Relaxed structures: amorphous Sn55In19Zr18Al8 oxide

A learned potential made each cell by melting and quenching, and DFT then relaxed it at 0 K.

A cell of the glass, with its volume free (Al3In7O65Sn19Zr6), relaxed in r2SCAN+rVV10:
100
Lattice="10.8956 0 0 0 10.8956 0 0 0 10.8956" pbc="T T T"
O 7.36 0.148 0.085
O 5.326 9.128 0.148
Al 7.153 9.285 0.083
O 2.414 10.392 0.075
Zr 4.755 6.998 0.245
Sn 2.602 1.444 0.314
O 8.935 2.569 0.353
O 10.618 10.723 0.353
O 5.985 2.394 0.515
O 0.885 2.487 0.498
O 3.512 3.284 0.676
In 7.664 4.796 0.675
O 6.581 6.741 1.103
O 0.499 8.493 1.353
Sn 7.671 1.569 1.528
O 8.136 8.948 1.486
O 0.768 5.412 1.655
O 3.72 7.324 2.077
O 3.294 1.266 2.208
Sn 4.878 2.859 2.241
O 7.301 3.482 2.332
O 8.766 5.643 2.263
In 10.056 9.843 2.28
In 1.637 7.175 2.405
O 5.119 4.839 2.655
Sn 7.815 7.388 2.7
O 8.966 0.721 2.911
O 6.155 1.22 2.888
In 0.446 4.383 3.354
O 0.66 0.136 3.665
O 9.291 8.436 3.668
Sn 4.413 6.369 3.752
O 6.086 7.799 3.821
O 2.476 5.517 3.867
O 9.596 3.348 3.987
Sn 7.992 4.507 3.953
Sn 2.506 1.147 4.088
O 4.142 2.516 4.182
O 1.136 2.619 4.164
O 0.997 8.071 4.162
Sn 10.233 1.466 4.425
O 8.116 6.325 4.68
Sn 6.637 1.328 4.807
O 3.303 10.257 4.771
O 10.887 5.764 4.867
O 6.67 3.381 5.029
Al 6.606 8.786 5.224
O 5.949 10.405 5.189
O 3.456 7.426 5.447
Zr 10.04 7.577 5.364
O 4.925 5.466 5.535
O 8.442 1.203 5.623
Sn 2.014 8.932 5.625
Sn 4.702 3.506 5.876
Zr 1.875 5.629 5.867
O 8.223 8.723 6.02
O 0.108 9.61 6.028
O 2.796 3.815 6.314
O 2.646 1.209 6.373
O 5.396 1.671 6.428
O 10.731 1.667 6.445
Sn 4.335 10.816 6.582
O 1.015 7.37 6.748
O 5.808 8.385 6.723
O 0.582 4.478 7.034
O 8.546 4.1 7.054
Zr 4.679 6.823 7.228
Sn 8.941 2.118 7.418
O 9.439 6.864 7.405
Zr 1.479 2.614 7.472
O 3.031 9.407 7.475
O 6.651 6.191 7.628
O 2.862 6.093 7.801
Sn 7.7 7.885 7.771
In 0.016 10.453 7.846
O 5.027 4.086 7.902
Sn 9.985 5.08 8.234
O 5.372 10.485 8.306
Sn 6.992 4.436 8.448
O 7.235 2.432 8.545
O 9.244 0.552 8.657
Sn 1.548 7.296 8.749
O 10.359 3.056 8.776
O 1.078 1.011 8.929
O 4.746 7.586 9.137
O 2.365 3.383 9.189
O 0.366 8.895 9.187
O 7.776 8.626 9.508
In 6.104 1.111 9.634
O 8.482 5.112 9.642
O 0.418 5.854 9.559
Zr 3.924 9.654 9.639
O 4.011 1.013 9.829
Sn 4.142 4.048 9.768
Sn 10.33 1.541 10.238
O 5.895 4.927 10.221
O 2.518 8.156 10.274
O 3.257 5.651 10.578
Al 0.953 9.399 10.825
In 1.415 4.506 10.856

A cell of the glass, with its volume free (Al3In7O65Sn19Zr6), relaxed in r2SCAN+rVV10:
100
Lattice="10.7668 0 0 0 10.7668 0 0 0 10.7668" pbc="T T T"
O 10.107 0.853 0.009
In 4.043 0.478 0.146
Sn 0.846 7.104 0.09
O 4.916 7.231 0.132
O 6.619 3.645 0.187
Sn 8.36 5.122 0.162
O 0.03 8.919 0.236
O 1.093 5.144 0.633
In 6.617 8.457 0.688
O 2.096 0.001 0.821
Sn 8.362 0.73 1.043
O 1.686 2.649 1.11
O 7.737 6.732 1.262
O 5.472 10.211 1.297
O 3.718 4.555 1.435
O 8.35 9.539 1.442
O 2.4 7.349 1.62
O 4.353 1.927 1.692
O 10.339 6.934 1.683
O 9.058 4.424 1.92
Sn 5.748 3.322 1.97
Sn 4.261 6.483 2.006
Al 9.731 8.555 2.076
In 0.753 0.533 2.178
O 7.185 1.889 2.38
Sn 0.077 5.13 2.419
O 9.578 1.024 2.621
O 5.957 5.238 2.607
O 5.684 7.914 2.619
Sn 2.853 2.918 2.709
O 0.339 9.323 2.938
O 3.03 9.77 3.221
Sn 7.443 6.397 3.269
Sn 5.061 9.868 3.292
O 1.195 3.871 3.465
Sn 1.885 8.067 3.483
O 8.819 7.897 3.649
O 1.832 1.46 3.766
O 4.457 3.498 3.791
O 3.574 6.813 3.945
O 6.921 10.237 3.901
O 0.649 6.516 3.964
Sn 8.189 1.155 4.091
O 4.449 0.938 4.538
O 8.671 5.291 4.498
O 9.396 2.621 4.817
O 6.653 7.207 5.025
O 9.117 10.458 5.107
Zr 2.736 10.732 5.127
Sn 0.609 2.694 5.164
Sn 7.8 8.933 5.192
O 4.515 9.118 5.195
O 6.998 1.953 5.456
Sn 5.105 2.696 5.538
Zr 10.056 6.421 5.479
O 1.631 8.85 5.474
O 6.249 4.379 5.775
O 0.339 4.587 5.785
Zr 4.699 7.221 5.773
O 0.959 0.862 5.987
O 2.434 3.226 6.103
Zr 8.105 3.742 6.136
O 9.27 8.096 6.43
In 10.443 10.099 6.614
O 3.114 6.125 6.658
Al 1.872 4.882 6.752
O 3.396 0.324 6.994
O 6.884 9.181 6.983
O 8.794 5.533 7.14
O 0.545 6.327 7.247
O 9.961 3.085 7.394
In 1.883 7.872 7.441
O 4.719 2.81 7.51
O 5.662 6.526 7.594
O 3.969 8.339 7.672
O 9.032 0.278 7.921
In 2.613 2.07 7.896
O 7.511 2.997 8.034
In 7.659 7.141 8.016
O 0.64 9.283 8.21
Al 4.088 10.023 8.155
Sn 10.326 4.868 8.411
O 1.583 4.247 8.519
Sn 7.285 10.361 8.588
O 0.818 1.401 8.825
Sn 5.965 3.833 8.923
Sn 9.516 1.921 9.015
O 5.413 10.693 9.038
Sn 4.295 6.747 9.067
O 7.164 5.54 9.376
O 2.289 6.981 9.423
O 4.249 4.783 9.457
O 7.493 8.612 9.541
O 2.958 10.049 9.46
O 3.491 2.233 9.812
O 9.902 6.301 9.791
Zr 0.979 10.41 9.921
O 7.642 1.098 10.003
O 9.566 3.71 9.961
Zr 2.505 3.873 10.491

A cell of the glass, with its volume free (Al2In6O64Sn19Zr7), relaxed in r2SCAN+rVV10:
98
Lattice="10.709 0 0 0 10.709 0 0 0 10.709" pbc="T T T"
O 2.275 6.397 0.034
Al 1.684 7.998 0.006
Zr 0.438 2.194 0.149
O 2.607 9.537 0.148
O 7.31 3.539 0.262
O 6.087 6.229 0.271
Sn 5.325 4.392 0.597
Sn 9.505 9.329 0.834
Sn 5.463 0.465 0.997
O 2.126 2.906 1.024
O 4.892 2.485 1.073
O 7.863 8.17 1.173
O 0.569 8.489 1.307
In 1.665 4.941 1.476
O 9.802 2.543 1.585
O 0.914 0.799 1.68
O 7.048 1.291 2.035
O 3.742 4.647 2.071
Sn 2.038 9.966 2.14
O 3.692 0.499 2.169
Sn 7.997 3.342 2.153
O 8.819 5.234 2.312
In 7.05 6.62 2.264
Sn 3.371 2.508 2.472
O 9.329 10.411 2.549
O 6.297 4.487 2.55
O 5.834 9.722 2.732
O 0.809 5.662 3.138
O 2.858 8.401 3.057
O 5.218 6.988 3.294
Zr 10.632 1.601 3.36
Sn 7.499 10.587 3.427
O 1.616 2.763 3.686
O 8.872 2.885 3.923
O 10.44 7.732 3.935
In 4.814 5.092 4.026
O 1.23 10.508 4.006
Zr 9.505 5.915 4.103
Sn 4.75 8.737 4.131
O 4.35 2.918 4.223
O 7.809 6.884 4.19
Zr 1.694 7.069 4.364
O 2.88 5.44 4.84
O 6.964 1.129 4.863
O 7.988 9.365 4.872
O 9.697 0.838 5.024
In 10.036 9.492 4.973
O 4.189 10.707 5.003
O 3.303 8.077 5.473
Al 8.392 2.097 5.625
In 2.35 3.578 5.552
Sn 5.31 1.837 5.69
Zr 2.407 10.363 5.825
O 0.318 6.067 5.871
O 1.105 8.706 5.918
O 6.861 3.241 5.987
O 5.651 8.397 5.959
O 1.823 1.551 6.146
O 8.493 5.57 6.114
O 9.954 3.068 6.231
O 5.248 5.574 6.197
In 7.591 7.764 6.233
O 3.974 3.06 6.801
Sn 4.314 7.179 6.997
O 9.421 8.551 7.03
Sn 9.981 4.801 7.24
Sn 6.788 4.793 7.265
O 8.319 1.35 7.371
Sn 0.482 7.578 7.427
O 5.283 0.993 7.508
Sn 0.396 1.974 7.509
O 1.279 3.921 7.526
O 2.504 6.522 7.706
O 0.23 10.683 7.652
O 3.077 10.047 7.808
O 6.949 6.656 8.093
O 7.001 9.375 8.148
O 8.406 4.289 8.394
Zr 8.819 10.344 8.455
O 10.697 6.065 8.616
Sn 5.1 10.029 8.603
Sn 4.174 2.448 8.699
O 6.018 3.402 8.724
O 4.759 8.03 8.751
O 1.919 1.691 9.101
O 9.98 2.376 9.145
Sn 1.922 5.156 9.122
O 1.042 8.448 9.135
Sn 7.871 2.536 9.222
Sn 1.629 10.38 9.218
O 3.71 4.206 9.657
O 8.843 8.67 9.732
O 7.709 0.691 9.915
O 4.449 0.827 9.883
Zr 6.871 7.858 9.852
O 10.462 0.004 10.233
O 0.65 4.272 10.413
O 5.774 9.506 10.577

A cell of the glass, with its volume free (Al3In7O65Sn19Zr6), relaxed in r2SCAN+rVV10:
100
Lattice="10.8813 0 0 0 10.8813 0 0 0 10.8813" pbc="T T T"
Sn 7.097 0.788 0.039
In 7.166 3.945 0.008
O 2.834 5.864 0.04
O 8.49 2.228 0.078
Sn 9.717 6.224 0.089
O 2.864 9.854 0.541
O 6.572 5.827 0.755
O 4.894 7.989 0.945
O 0.043 1.897 1.048
O 8.95 4.679 1.16
O 0.845 4.536 1.268
O 10.375 7.224 1.595
In 4.882 10.057 1.59
O 3.972 1.091 1.692
Sn 1.989 1.637 1.787
O 3.133 3.513 1.843
O 6.661 0.395 1.935
O 6.155 3.558 1.926
O 2.34 7.585 1.949
Sn 2.543 5.523 2.067
Sn 10.151 3.462 2.269
Sn 6.375 5.425 2.66
O 8.757 9.894 2.716
Sn 4.715 2.53 2.819
O 1.482 10.856 2.854
O 8.836 2.214 3.037
O 4.507 5.988 2.992
Zr 9.396 8.127 3.003
O 7.814 6.716 3.278
O 0.852 2.639 3.385
Zr 2.281 8.897 3.51
O 4.177 9.684 3.527
Zr 7.998 0.61 3.717
O 0.285 8.559 3.919
O 10.065 4.806 4.016
O 2.043 5.426 3.971
O 5.998 1.546 4.083
O 3.217 1.504 4.301
O 7.096 4.43 4.325
Sn 1.084 0.954 4.622
O 4.572 3.691 4.566
O 10.052 0.232 4.932
Sn 8.538 5.71 4.97
In 3.88 5.84 4.973
O 2.89 7.797 5.11
O 6.863 10.109 5.106
In 4.819 10.857 5.141
In 0.878 4.24 5.151
O 9.153 7.832 5.207
Sn 6.356 2.979 5.563
O 1.671 10.153 5.594
Al 3.299 2.719 5.653
Sn 10.621 9.325 5.748
O 7.886 1.692 5.771
O 1.465 2.372 6
O 6.936 6.518 6.054
O 2.957 4.352 6.348
In 7.38 8.535 6.268
O 4.63 1.824 6.478
O 8.53 4.401 6.582
O 4.55 9.494 6.785
O 4.332 6.503 6.913
O 0.742 8.075 6.918
O 0.159 4.912 7.009
Zr 2.99 8.121 7.147
Al 8.188 0.727 7.203
O 9.057 9.942 7.195
O 6.008 3.891 7.329
Al 3.478 5.21 7.814
Sn 7.256 5.533 7.798
O 9.012 6.972 7.91
O 6.656 0.584 8.101
Sn 9.812 3.701 8.063
O 9.199 1.791 8.198
Sn 0.208 6.621 8.154
O 2.235 6.403 8.256
O 7 8.632 8.397
In 4.915 2.353 8.521
Sn 5.391 9.949 8.572
O 3.907 0.475 8.82
O 3.401 3.881 8.99
O 2.254 8.924 9.029
Zr 9.05 8.9 9.133
O 0.342 2.86 9.244
O 5.911 5.762 9.19
O 4.542 8.119 9.248
O 8.422 4.611 9.256
O 0.316 10.761 9.421
O 0.103 5.256 9.69
O 10.627 7.813 9.782
Sn 2.251 10.828 9.763
Sn 10.095 1.344 10.127
O 8.699 10.603 10.204
O 5.936 2.349 10.287
Zr 1.787 3.913 10.302
Sn 6.148 7.356 10.373
O 5.895 10.129 10.525
O 2.261 1.852 10.628
O 8.158 7.633 10.584
Sn 3.049 7.916 10.776

A cell of the glass, with its volume free (Al3In7O67Sn20Zr6), relaxed in r2SCAN+rVV10:
103
Lattice="10.9141 0 0 0 10.9141 0 0 0 10.9141" pbc="T T T"
Sn 8.385 2.455 0.165
Sn 2.688 10.233 0.197
O 0.149 6.078 0.341
In 5.301 1.588 0.508
O 1.36 8.615 0.596
O 5.478 5.419 0.854
O 9.409 8.414 0.984
O 1.298 0.545 1.078
Sn 3.458 4.744 1.13
Sn 10.562 10.193 1.12
O 6.048 10.605 1.09
O 9.657 3.774 1.32
O 2.826 6.677 1.28
O 9.232 0.756 1.529
O 1.722 3.716 1.669
O 5.888 8.002 1.711
O 7.968 5.838 1.835
O 7.26 2.484 1.859
Zr 9.885 6.609 1.855
O 3.516 9.671 1.971
O 4.155 1.975 2.315
In 2.06 1.877 2.566
Sn 6.094 6.165 2.615
Zr 2.143 8.226 2.666
O 0.349 9.647 2.865
In 5.507 9.715 2.922
Sn 8.493 4.095 2.974
O 4.268 4.832 3.031
Sn 8.069 0.845 3.123
O 0.531 7.019 3.125
O 7.722 9.763 3.398
O 6.639 4.371 3.644
O 6.097 0.912 3.703
Sn 5.186 2.936 3.756
O 9.591 5.571 3.763
O 3.347 7.067 4.086
O 8.759 2.485 4.171
O 6.555 7.15 4.275
O 1.287 1.206 4.396
O 2.235 9.405 4.377
O 3.213 3.146 4.579
O 9.575 0.204 4.792
Sn 0.487 10.214 4.839
Sn 3.212 5.203 4.857
O 5.246 9.526 4.97
Sn 10.884 6.593 5.108
O 10.053 8.476 5.087
O 1.264 4.995 5.193
Sn 8.27 9.357 5.271
O 5.804 2.458 5.603
In 3.501 8.494 5.685
Sn 5.574 0.452 5.763
O 4.997 5.077 5.767
Sn 2.176 2.121 6.01
O 7.571 0.238 6.137
O 3.633 0.713 6.088
Sn 9.168 1.854 6.14
Sn 6.266 6.733 6.191
O 1.45 7.471 6.297
O 0.125 2.657 6.53
O 10.116 5.481 6.583
O 7.58 8.183 6.668
O 0.51 10.325 6.872
Al 0.602 4.398 7.021
O 8.092 3.198 7.139
O 4.593 7.339 7.068
O 2.363 3.95 7.217
In 5.947 3.692 7.261
O 3.06 9.406 7.442
O 6.962 5.546 7.665
O 5.63 10.723 7.729
O 9.39 0.814 7.89
O 2.121 1.476 7.919
Sn 1.258 8.684 7.93
O 4.696 2.331 8.217
Zr 3.721 0.158 8.327
In 8.937 4.995 8.276
In 7.501 0.223 8.506
Al 4.094 6.846 8.685
O 10.579 7.783 8.672
O 10.91 4.48 8.776
Zr 0.292 0.96 8.908
O 4.635 5.098 8.861
Zr 3.185 3.273 9.134
O 2.443 7.326 9.161
O 1.65 10.313 9.334
O 5.484 7.317 9.733
O 7.451 9.369 9.667
O 8.298 6.546 9.82
O 7.665 4.012 9.899
Sn 9.165 8.365 9.85
O 4.161 9.473 9.943
O 1.493 2.469 9.978
Sn 6.426 5.567 9.985
O 6.997 1.407 10.119
O 10.055 2.257 10.111
O 10.071 10.3 10.077
O 3.637 0.97 10.28
O 2.265 4.983 10.32
Al 1.74 6.821 10.738
Zr 0.389 3.924 10.781
Sn 5.845 8.962 10.833
O 4.328 3.359 10.893

A cell of the glass, with its volume free (Al2In6O64Sn19Zr7), relaxed in r2SCAN+rVV10:
98
Lattice="10.6572 0 0 0 10.6572 0 0 0 10.6572" pbc="T T T"
Al 2.612 5 0.208
O 7.37 0.761 0.267
O 8.149 3.277 0.318
O 4.852 8.142 0.402
O 7.146 5.945 0.519
Sn 9.858 4.377 0.594
O 2.829 6.723 0.554
O 2.794 3.301 0.689
O 7.699 8.52 0.822
O 9.983 10.503 0.836
Sn 5.996 9.69 0.898
Sn 1.192 9.727 1.107
O 10.338 2.467 1.292
O 1.071 4.829 1.423
O 2.093 0.863 1.546
O 5.701 3.323 1.526
O 5.015 0.664 1.642
O 0.009 8.096 1.749
Sn 6.825 1.743 2.106
Sn 1.454 2.759 2.118
Sn 3.73 7.426 2.179
Sn 9.062 9.278 2.232
O 9.275 5.302 2.344
O 4.953 5.852 2.416
O 2.636 9.12 2.434
In 6.995 6.55 2.499
O 7.31 10.401 2.643
O 5.478 8.458 2.739
In 0.432 6.407 3.017
In 3.546 0.303 3.105
O 8.434 2.213 3.234
O 3.067 3.045 3.418
Sn 4.988 4.074 3.364
O 2.496 6.329 3.395
O 6.979 4.729 3.531
O 10.218 10.286 3.549
O 8.075 8.023 3.572
O 5.775 2.253 3.859
O 0.401 2.639 3.943
Zr 8.772 4.128 4.119
Sn 6.518 9.235 4.331
O 2.049 0.547 4.539
O 4.919 10.435 4.602
Zr 9.349 0.995 4.733
O 10.409 5.228 4.7
O 0.12 7.767 4.762
Sn 2.01 2.548 5.204
O 4.737 4.901 5.193
O 7.479 0.204 5.323
Zr 1.331 9.368 5.283
In 3.153 6.291 5.408
O 2.922 8.27 5.351
Sn 5.679 1.335 5.645
O 5.993 7.801 5.586
O 8.955 2.754 5.745
O 7.973 5.276 5.937
O 3.85 2.215 5.97
O 2.308 4.483 6.203
Sn 9.984 6.514 6.195
O 10.164 10.332 6.194
O 6.266 2.962 6.785
O 0.98 2.159 6.908
Zr 6.631 6.548 6.909
O 8.509 7.685 6.992
Sn 4.353 3.87 7.052
O 2.031 10.174 7.07
O 5.247 0.323 7.357
Sn 8.31 3.705 7.393
O 0.527 7.68 7.42
O 10.034 4.917 7.487
O 4.77 5.788 7.578
Sn 9.354 9.457 7.782
Al 1.19 0.777 7.964
In 1.172 3.978 8.072
O 3.568 8.075 8.205
Sn 3.68 9.995 8.244
O 8.243 2.011 8.514
O 3.163 3.3 8.543
O 7.609 9.907 8.501
O 7.312 4.946 8.617
O 10.39 0.35 8.82
Sn 6.582 0.864 8.856
O 6.418 7.401 8.857
O 2.513 0.715 9.184
O 1.844 5.611 9.291
Sn 0.724 7.293 9.4
O 5.614 2.513 9.456
Zr 4.428 6.905 9.516
O 9.624 8.418 9.475
O 10.521 3.201 9.578
O 5.031 10.48 9.816
Sn 8.091 7.212 9.944
O 1.677 8.914 10.041
In 3.768 1.951 10.222
O 9.81 6.087 10.183
Zr 9.44 1.518 10.291
O 4.462 4.998 10.254
Zr 6.359 4.204 10.384
